Relaxed surfaces of TaCr2 (P63/mmc)

Miller indices refer to the conventional cell with roughly a = 4.8 Å, c = 7.9 Å. A slab's termination, or an adsorbate's site, needn't be the most stable one. Unless it was free, the lattice is the bulk crystal's, which may come from another functional.

A (10-10) slab with Ta6 beyond the crystal's formula (Cr16Ta14), relaxed in LDA:
30
Lattice="4.7964 0 0 0 7.9063 0 0 0 24.5922" pbc="T T F"
Ta 0 1.977 7.287
Ta 2.398 0.512 7.623
Ta 2.398 3.441 7.623
Cr 2.398 5.93 8.709
Ta 0 4.424 8.861
Ta 0 7.435 8.861
Cr 1.172 1.977 9.587
Cr 3.625 1.977 9.587
Cr 2.398 3.981 10.209
Cr 2.398 7.878 10.209
Cr 1.176 5.93 10.903
Cr 3.62 5.93 10.903
Ta 0 0.48 11.623
Cr 2.398 1.977 11.639
Ta 0 3.473 11.623
Ta 2.398 4.433 12.97
Cr 0 5.93 12.953
Ta 2.398 7.427 12.97
Cr 1.222 1.977 13.689
Cr 3.574 1.977 13.689
Cr 0 0.028 14.384
Cr 0 3.925 14.384
Cr 1.226 5.93 15.006
Cr 3.57 5.93 15.006
Ta 2.398 0.471 15.731
Ta 2.398 3.482 15.731
Cr 0 1.977 15.883
Ta 0 4.466 16.969
Ta 0 7.394 16.969
Ta 2.398 5.93 17.305

A (10-10) slab with Ta9 beyond the crystal's formula (Cr34Ta26), relaxed in LDA:
60
Lattice="7.9063 0 0 0 9.5927 0 0 0 24.5922" pbc="T T F"
Ta 1.977 9.592 7.289
Ta 0.518 2.41 7.635
Ta 3.435 2.41 7.635
Ta 0.517 7.181 7.635
Ta 3.436 7.181 7.635
Cr 1.977 4.799 7.714
Cr 5.93 2.403 8.707
Cr 5.93 7.189 8.709
Ta 4.454 4.798 8.847
Ta 7.405 4.798 8.847
Ta 4.419 9.591 8.863
Ta 7.441 9.591 8.863
Cr 1.977 1.159 9.593
Cr 1.977 3.613 9.572
Cr 1.977 5.982 9.573
Cr 1.977 8.429 9.595
Cr 3.997 2.389 10.207
Cr 7.862 2.389 10.207
Cr 4.002 7.203 10.212
Cr 7.858 7.203 10.212
Cr 5.93 1.168 10.915
Cr 5.93 3.619 10.92
Cr 5.93 5.972 10.925
Cr 5.93 8.425 10.919
Cr 1.977 2.396 11.616
Ta 0.478 4.797 11.61
Ta 3.475 4.797 11.61
Cr 1.977 7.196 11.622
Ta 0.476 9.592 11.624
Ta 3.477 9.592 11.624
Cr 5.93 0.002 12.976
Ta 4.429 2.399 12.968
Ta 7.43 2.399 12.968
Cr 5.93 4.795 12.97
Ta 4.432 7.194 12.982
Ta 7.428 7.194 12.982
Cr 1.977 1.231 13.677
Cr 1.977 3.566 13.673
Cr 1.977 6.019 13.667
Cr 1.977 8.372 13.672
Cr 0.044 0.009 14.385
Cr 3.909 0.009 14.385
Cr 0.048 4.788 14.38
Cr 3.905 4.788 14.38
Cr 5.93 1.239 14.999
Cr 5.93 3.562 14.998
Cr 5.93 6.009 15.019
Cr 5.93 8.378 15.02
Ta 0.466 2.4 15.729
Ta 3.487 2.4 15.729
Ta 0.501 7.193 15.746
Ta 3.452 7.193 15.746
Cr 1.977 4.802 15.883
Cr 1.977 9.588 15.885
Cr 5.93 7.192 16.878
Ta 4.471 4.81 16.958
Ta 7.389 4.81 16.958
Ta 4.471 9.581 16.957
Ta 7.388 9.581 16.957
Ta 5.93 2.399 17.303

A (10-10) slab with Ta6 beyond the crystal's formula (Cr20Ta16), relaxed in LDA:
36
Lattice="4.7964 0 0 0 7.9063 0 0 0 26.0282" pbc="T T F"
Ta 2.286 5.93 7.177
Ta 4.684 4.508 7.612
Ta 4.684 7.351 7.612
Ta 1.173 1.977 7.838
Cr 3.646 1.977 8.216
Cr 2.366 3.983 8.792
Cr 2.366 7.876 8.792
Cr 1.155 5.93 9.605
Cr 3.569 5.93 9.613
Ta 0.005 0.488 10.252
Cr 2.392 1.977 10.28
Ta 0.005 3.466 10.252
Ta 2.398 4.428 11.63
Cr 4.788 5.93 11.628
Ta 2.398 7.432 11.63
Cr 1.223 1.977 12.298
Cr 3.573 1.977 12.301
Cr 0 0 13.014
Cr 0 3.953 13.014
Cr 1.223 5.93 13.727
Cr 3.573 5.93 13.73
Ta 2.398 0.475 14.398
Cr 0.008 1.977 14.4
Ta 2.398 3.479 14.398
Cr 2.404 5.93 15.748
Ta 4.791 4.441 15.776
Ta 4.791 7.419 15.776
Cr 1.227 1.977 16.416
Cr 3.641 1.977 16.423
Cr 2.43 0.03 17.236
Cr 2.43 3.923 17.236
Cr 1.151 5.93 17.812
Ta 3.624 5.93 18.19
Ta 0.113 0.555 18.416
Ta 0.113 3.398 18.416
Ta 2.51 1.977 18.851

A (10-10) slab with Ta3 beyond the crystal's formula (Cr18Ta12), relaxed in LDA:
30
Lattice="4.7964 0 0 0 7.9063 0 0 0 24.5922" pbc="T T F"
Ta 2.398 0.537 7.64
Ta 2.398 3.417 7.64
Cr 0 1.977 7.681
Cr 2.398 5.93 8.705
Ta 0 4.446 8.848
Ta 0 7.414 8.848
Cr 1.175 1.977 9.582
Cr 3.622 1.977 9.582
Cr 2.398 4.013 10.208
Cr 2.398 7.846 10.208
Cr 1.172 5.93 10.931
Cr 3.625 5.93 10.931
Ta 0 0.475 11.611
Cr 2.398 1.977 11.606
Ta 0 3.478 11.611
Ta 2.398 4.428 12.981
Cr 0 5.93 12.986
Ta 2.398 7.431 12.981
Cr 1.227 1.977 13.661
Cr 3.57 1.977 13.661
Cr 0 0.06 14.384
Cr 0 3.893 14.384
Cr 1.224 5.93 15.01
Cr 3.573 5.93 15.01
Ta 2.398 0.493 15.744
Ta 2.398 3.46 15.744
Cr 0 1.977 15.887
Cr 2.398 5.93 16.911
Ta 0 4.49 16.953
Ta 0 7.37 16.953

A (10-10) slab with Ta9 beyond the crystal's formula (Cr42Ta30), relaxed in LDA:
72
Lattice="7.9063 0 0 0 9.5927 0 0 0 26.0282" pbc="T T F"
Ta 5.93 2.458 7.167
Ta 5.93 7.215 7.192
Ta 4.505 0.066 7.615
Ta 7.355 0.066 7.615
Ta 4.481 4.818 7.609
Ta 7.379 4.818 7.609
Ta 1.977 8.386 7.881
Cr 1.977 3.795 8.149
Cr 1.977 1.271 8.22
Cr 1.977 5.754 8.18
Cr 3.961 2.427 8.769
Cr 7.898 2.427 8.769
Cr 3.974 7.19 8.775
Cr 7.886 7.19 8.775
Cr 5.93 1.2 9.603
Cr 5.93 3.612 9.589
Cr 5.93 6.001 9.605
Cr 5.93 8.42 9.608
Ta 0.493 9.588 10.242
Ta 3.46 9.588 10.242
Cr 1.977 2.401 10.273
Ta 0.475 4.795 10.281
Ta 3.478 4.795 10.281
Cr 1.977 7.198 10.266
Cr 5.93 0.001 11.613
Ta 4.427 2.395 11.619
Ta 7.433 2.395 11.619
Cr 5.93 4.797 11.624
Ta 4.425 7.197 11.629
Ta 7.434 7.197 11.629
Cr 1.977 1.215 12.309
Cr 1.977 3.569 12.301
Cr 1.977 6.026 12.303
Cr 1.977 8.373 12.305
Cr 0 0 13.014
Cr 3.953 0 13.014
Cr 0 4.796 13.014
Cr 3.953 4.796 13.014
Cr 5.93 1.22 13.723
Cr 5.93 3.567 13.725
Cr 5.93 6.024 13.727
Cr 5.93 8.378 13.719
Ta 0.472 2.396 14.399
Ta 3.481 2.396 14.399
Cr 1.977 4.796 14.405
Ta 0.473 7.198 14.409
Ta 3.48 7.198 14.409
Cr 1.977 9.591 14.415
Ta 4.429 4.797 15.748
Ta 7.431 4.797 15.748
Ta 4.446 0.005 15.786
Ta 7.413 0.005 15.786
Cr 5.93 2.395 15.762
Cr 5.93 7.192 15.755
Cr 1.977 1.173 16.42
Cr 1.977 3.592 16.424
Cr 1.977 5.981 16.439
Cr 1.977 8.393 16.425
Cr 0.021 2.403 17.253
Cr 3.932 2.403 17.253
Cr 0.008 7.166 17.26
Cr 3.945 7.166 17.26
Cr 5.93 3.839 17.849
Cr 5.93 8.322 17.808
Cr 5.93 5.798 17.879
Ta 5.93 1.207 18.147
Ta 0.528 4.775 18.419
Ta 3.426 4.775 18.419
Ta 0.551 9.526 18.413
Ta 3.402 9.526 18.413
Ta 1.977 2.377 18.836
Ta 1.977 7.135 18.861

A (10-10) slab with Ta7 beyond the crystal's formula (Cr18Ta16), relaxed in LDA:
34
Lattice="4.7964 0 0 0 7.9063 0 0 0 25.951" pbc="T T F"
Ta 1.108 5.93 7.341
Cr 3.506 5.93 7.708
Ta 0.054 1.977 7.872
Ta 2.43 0.514 8.232
Ta 2.43 3.439 8.232
Ta 0.012 4.403 9.504
Cr 2.384 5.93 9.484
Ta 0.012 7.456 9.504
Cr 1.17 1.977 10.21
Cr 3.633 1.977 10.209
Cr 2.401 0.036 10.906
Cr 2.401 3.918 10.906
Cr 1.184 5.93 11.572
Cr 3.613 5.93 11.571
Ta 4.794 0.483 12.284
Cr 2.392 1.977 12.339
Ta 4.794 3.47 12.284
Cr 0.006 5.93 13.612
Ta 2.401 4.436 13.667
Ta 2.401 7.424 13.667
Cr 1.214 1.977 14.379
Cr 3.582 1.977 14.38
Cr 4.793 3.989 15.045
Cr 4.793 7.871 15.045
Cr 1.229 5.93 15.741
Cr 3.562 5.93 15.742
Ta 2.386 0.45 16.447
Ta 2.386 3.503 16.447
Cr 0.014 1.977 16.467
Ta 4.765 4.467 17.719
Ta 4.765 7.392 17.719
Ta 2.345 5.93 18.079
Cr 3.689 1.977 18.243
Ta 1.29 1.977 18.61

A (10-10) slab with Ta20 beyond the crystal's formula (Cr32Ta36), relaxed in LDA:
68
Lattice="7.9063 0 0 0 9.5927 0 0 0 25.951" pbc="T T F"
Ta 5.581 1.158 7.302
Ta 6.278 3.639 7.302
Ta 5.579 5.953 7.303
Ta 6.28 8.436 7.303
Ta 1.977 0 7.844
Ta 1.977 4.796 7.844
Ta 0.518 2.312 8.255
Ta 3.435 2.484 8.255
Ta 0.519 7.108 8.257
Ta 3.435 7.281 8.257
Ta 4.436 0.012 9.525
Cr 5.93 2.398 9.48
Ta 4.431 4.808 9.526
Ta 7.424 4.784 9.525
Cr 5.93 7.195 9.479
Ta 7.428 9.581 9.526
Cr 1.98 1.162 10.208
Cr 1.973 3.634 10.208
Cr 1.976 5.957 10.208
Cr 1.977 8.432 10.208
Cr 0.006 2.396 10.906
Cr 3.947 2.401 10.906
Cr 0.009 7.192 10.905
Cr 3.944 7.197 10.905
Cr 5.931 1.183 11.587
Cr 5.929 3.614 11.587
Cr 5.922 5.979 11.585
Cr 5.937 8.41 11.585
Ta 0.484 0.001 12.283
Ta 3.475 0.002 12.277
Cr 1.977 2.398 12.318
Ta 0.478 4.794 12.277
Ta 3.469 4.795 12.283
Cr 1.977 7.195 12.321
Cr 5.936 0 13.625
Cr 5.923 4.796 13.625
Ta 4.43 2.397 13.671
Ta 7.429 2.399 13.671
Ta 4.432 7.197 13.662
Ta 7.428 7.193 13.662
Cr 1.983 1.218 14.371
Cr 1.97 3.578 14.371
Cr 1.965 6.002 14.366
Cr 1.988 8.387 14.366
Cr 0.013 0.004 15.041
Cr 3.983 0.002 15.042
Cr 3.941 4.793 15.041
Cr 7.877 4.795 15.042
Cr 5.962 1.231 15.735
Cr 5.898 3.566 15.735
Cr 5.909 6.038 15.736
Cr 5.951 8.351 15.736
Ta 0.464 2.38 16.445
Ta 3.489 2.417 16.445
Ta 0.479 7.212 16.412
Ta 3.474 7.177 16.412
Cr 1.936 4.803 16.5
Cr 2.017 9.586 16.5
Ta 4.615 0.019 17.673
Ta 4.328 4.848 17.724
Ta 7.244 4.777 17.673
Ta 7.532 9.541 17.724
Ta 5.93 2.398 18.089
Ta 5.93 7.195 18.109
Ta 2.201 1.186 18.606
Ta 1.752 3.611 18.606
Ta 1.421 6.116 18.687
Ta 2.532 8.274 18.687

A (10-10) slab with Ta7 beyond the crystal's formula (Cr34Ta24), relaxed in LDA:
58
Lattice="7.9063 0 0 0 9.5927 0 0 0 24.5922" pbc="T T F"
Ta 0.502 2.412 7.704
Ta 3.451 2.412 7.704
Cr 1.977 4.791 7.741
Ta 0.497 7.177 7.702
Ta 3.456 7.177 7.702
Cr 5.93 2.392 8.716
Cr 5.93 7.197 8.697
Ta 4.448 0.004 8.848
Ta 7.411 0.004 8.848
Ta 4.445 4.793 8.888
Ta 7.415 4.793 8.888
Cr 1.977 1.132 9.503
Cr 1.977 8.46 9.505
Cr 1.977 3.6 9.61
Cr 1.977 5.989 9.61
Cr 3.984 2.397 10.23
Cr 7.876 2.397 10.23
Cr 3.987 7.195 10.215
Cr 7.873 7.195 10.215
Cr 5.93 1.18 10.917
Cr 5.93 3.615 10.95
Cr 5.93 5.971 10.923
Cr 5.93 8.422 10.892
Ta 0.485 0.007 11.586
Ta 3.468 0.007 11.586
Cr 1.977 2.4 11.638
Ta 0.479 4.789 11.635
Ta 3.474 4.789 11.635
Cr 1.977 7.193 11.62
Ta 4.439 2.391 13.006
Ta 7.421 2.391 13.006
Cr 5.93 4.798 12.972
Ta 4.432 7.202 12.957
Ta 7.427 7.202 12.957
Cr 5.93 9.591 12.954
Cr 1.977 8.376 13.643
Cr 1.977 1.218 13.675
Cr 1.977 3.569 13.7
Cr 1.977 6.02 13.669
Cr 0.03 0.001 14.362
Cr 3.923 0.001 14.362
Cr 0.034 4.796 14.377
Cr 3.92 4.796 14.377
Cr 5.93 6.002 14.982
Cr 5.93 8.391 14.982
Cr 5.93 1.266 15.089
Cr 5.93 3.531 15.088
Ta 0.495 2.395 15.745
Ta 3.458 2.395 15.745
Ta 0.491 7.198 15.704
Ta 3.462 7.198 15.704
Cr 1.977 0.006 15.876
Cr 1.977 4.794 15.895
Ta 4.45 4.814 16.89
Ta 7.409 4.814 16.89
Cr 5.93 7.2 16.852
Ta 4.455 9.579 16.888
Ta 7.404 9.579 16.888

A (10-10) slab with Ta3 beyond the crystal's formula (Cr38Ta22), relaxed in LDA:
60
Lattice="4.7964 0 0 0 15.8127 0 0 0 24.5922" pbc="T T F"
Ta 2.398 0.612 7.59
Ta 2.398 3.397 7.636
Cr 0 1.997 7.676
Ta 2.398 11.53 7.676
Cr 0 10.044 7.751
Cr 2.398 8.585 8.181
Cr 2.398 13.964 8.708
Cr 2.398 5.864 8.77
Ta 0 15.379 8.814
Ta 0 4.429 8.865
Ta 0 7.348 8.865
Ta 0 12.449 8.881
Cr 1.172 9.926 9.513
Cr 3.624 9.926 9.513
Cr 1.181 1.988 9.599
Cr 3.615 1.988 9.599
Cr 2.398 4.01 10.236
Cr 2.398 7.83 10.186
Cr 2.398 11.925 10.206
Cr 2.398 15.758 10.186
Cr 1.171 13.863 10.933
Cr 3.625 13.863 10.933
Cr 1.163 5.907 10.961
Cr 3.633 5.907 10.961
Ta 0 0.478 11.61
Cr 2.398 1.969 11.617
Ta 0 3.466 11.638
Ta 0 8.382 11.599
Cr 2.398 9.886 11.611
Ta 0 11.384 11.58
Ta 2.398 4.429 13.012
Cr 0 5.927 12.981
Ta 2.398 7.43 12.993
Ta 2.398 12.347 12.954
Cr 0 13.843 12.976
Ta 2.398 15.335 12.982
Cr 1.235 9.906 13.631
Cr 3.561 9.906 13.631
Cr 1.227 1.949 13.659
Cr 3.569 1.949 13.659
Cr 0 0.054 14.407
Cr 0 3.888 14.386
Cr 0 7.983 14.407
Cr 0 11.802 14.357
Cr 1.217 13.825 14.993
Cr 3.579 13.825 14.993
Cr 1.226 5.887 15.079
Cr 3.571 5.887 15.079
Ta 2.398 3.364 15.711
Ta 2.398 8.465 15.727
Ta 2.398 11.384 15.727
Ta 2.398 0.433 15.778
Cr 0 9.949 15.822
Cr 0 1.849 15.884
Cr 0 7.227 16.411
Cr 2.398 5.769 16.841
Ta 0 4.283 16.917
Cr 2.398 13.816 16.916
Ta 0 12.416 16.956
Ta 0 15.201 17.002

A (10-10) slab with Ta3 beyond the crystal's formula (Cr50Ta28), relaxed in LDA:
78
Lattice="4.7964 0 0 0 15.8127 0 0 0 28.7459" pbc="T T F"
Ta 2.398 0.532 7.722
Cr 0 1.98 7.728
Ta 2.398 3.423 7.733
Cr 2.398 5.954 8.82
Cr 2.398 13.786 8.79
Ta 0 4.433 8.929
Ta 0 7.353 8.915
Ta 0 12.393 8.888
Ta 0 15.342 8.907
Cr 1.05 9.867 9.468
Cr 3.746 9.867 9.468
Cr 1.17 1.983 9.655
Cr 3.627 1.983 9.655
Cr 2.398 7.833 10.04
Cr 2.398 11.918 10.004
Cr 2.398 4.001 10.297
Cr 2.398 15.777 10.268
Cr 1.165 13.822 10.936
Cr 3.631 13.822 10.936
Cr 1.167 5.944 10.983
Cr 3.629 5.944 10.983
Cr 2.398 9.874 11.526
Ta 0 11.37 11.549
Ta 0 8.38 11.576
Ta 0 0.471 11.656
Cr 2.398 1.987 11.68
Ta 0 3.497 11.682
Ta 2.398 12.307 12.92
Cr 0 13.823 12.946
Ta 2.398 4.45 13.045
Cr 0 5.94 13.015
Ta 2.398 7.45 12.973
Ta 2.398 15.325 12.989
Cr 1.226 9.869 13.606
Cr 3.571 9.869 13.606
Cr 1.22 1.991 13.71
Cr 3.576 1.991 13.71
Cr 0 11.837 14.32
Cr 0 0 14.373
Cr 0 3.976 14.426
Cr 0 7.906 14.373
Cr 1.22 13.821 15.036
Cr 3.576 13.821 15.036
Cr 1.226 5.944 15.14
Cr 3.571 5.944 15.14
Cr 0 9.873 15.731
Ta 2.398 11.363 15.701
Ta 2.398 0.488 15.757
Cr 0 1.99 15.8
Ta 2.398 3.506 15.826
Ta 2.398 8.363 15.773
Ta 0 12.315 17.064
Cr 2.398 13.825 17.066
Ta 0 15.342 17.09
Ta 0 4.443 17.197
Cr 2.398 5.939 17.22
Ta 0 7.432 17.17
Cr 1.165 1.991 17.81
Cr 3.631 1.991 17.81
Cr 1.167 9.869 17.763
Cr 3.629 9.869 17.763
Cr 2.398 11.812 18.448
Cr 2.398 0.036 18.478
Cr 2.398 3.895 18.742
Cr 2.398 7.979 18.706
Cr 1.17 13.83 19.091
Cr 3.627 13.83 19.091
Cr 1.05 5.946 19.278
Cr 3.746 5.946 19.278
Ta 0 0.471 19.839
Ta 0 8.459 19.831
Ta 0 11.38 19.817
Ta 0 3.42 19.858
Cr 2.398 9.858 19.926
Cr 2.398 2.026 19.955
Ta 2.398 12.389 21.013
Cr 0 13.833 21.018
Ta 2.398 15.281 21.024
